Crystal record: La3GaN4 (Pm-3m)

This crystal was built from Y3InN4 (Pm-3m; itself a randomly generated crystal) by replacing In by Ga, then replacing Y by La.

We optimised the atoms and lattice with plane-wave PBEsol in VASP, keeping the symmetry. For comparison we relaxed it with the machine-learned potential MACE-MPA-0.

Computing times, on virtual CPUs of a shared server
Method | k-points | One run
PBEsol (VASP) | 8×8×8 | 3.8 min on 1 CPU
r2SCAN (VASP) | 8×8×8 | 3.4 min on 2 CPUs
MACE-MPA-0 | n/a | under 1 s on 1 CPU
One run is the wall time to compute the 8-atom cell from scratch, at fixed geometry with those k-points, plus any analysis of its bands, orbitals and charges, which differs between methods.

A machine-learned potential finds that this structure, once disturbed, distorts and gains at least 237 meV per atom. The density of states is a broadened average over interpolated bands, and can be 20% or more from the value at the Fermi level itself.

The crystal is cubic, Pm-3m (No. 221), with a = 5.107 Å. Its sites are N 3c (0, 1/2, 1/2), 1a (0, 0, 0); La 3d (0, 0, 1/2); Ga 1b (1/2, 1/2, 1/2).

Property | PBEsol | MACE-MPA-0
Formation energy (eV/atom) | −0.851 | −0.818
Volume per atom (Å³) | 16.65 | 17.16
Bulk modulus (GPa) | 130 | 116
Density of states at E_F (states/eV per atom) | 0.35 | n/a
Shear modulus (GPa) | 44 | 49

It has no band gap in PBEsol, and the states at the Fermi level are mainly N p.

At 0 K, MACE-MPA-0 finds it unstable, with imaginary vibration at the zone centre (down to 296i cm⁻¹).